Relaxed crystal structures

BiCuO2 (P4/nmm), relaxed in HSE06:
{"group": "P4/nmm", "origin": 2, "cell": {"a": 3.701, "c": 7.551}, "sites": [["Bi", "2c", 0.25, 0.25, 0.3267], ["Cu", "2a", 0.75, 0.25, 0], ["O", "2b", 0.75, 0.25, 0.5], ["O", "2c", 0.25, 0.25, 0.845]]}

HfCuSbO (P4/nmm), relaxed in HSE06:
{"group": "P4/nmm", "origin": 2, "cell": {"a": 3.706, "c": 9.355}, "sites": [["Hf", "2c", 0.25, 0.25, 0.3752], ["Cu", "2a", 0.75, 0.25, 0], ["O", "2b", 0.75, 0.25, 0.5], ["Sb", "2c", 0.25, 0.25, 0.7924]]}

HfCuGeO (P4/nmm), no spin, relaxed in HSE06:
{"group": "P4/nmm", "origin": 2, "cell": {"a": 3.531, "c": 9.181}, "sites": [["Hf", "2c", 0.25, 0.25, 0.3665], ["Cu", "2a", 0.75, 0.25, 0], ["O", "2b", 0.75, 0.25, 0.5], ["Ge", "2c", 0.25, 0.25, 0.8063]]}

LiHfBiO (P4/nmm), relaxed in HSE06:
{"group": "P4/nmm", "origin": 2, "cell": {"a": 3.784, "c": 9.656}, "sites": [["Hf", "2c", 0.25, 0.25, 0.3835], ["Li", "2a", 0.75, 0.25, 0], ["O", "2b", 0.75, 0.25, 0.5], ["Bi", "2c", 0.25, 0.25, 0.7879]]}
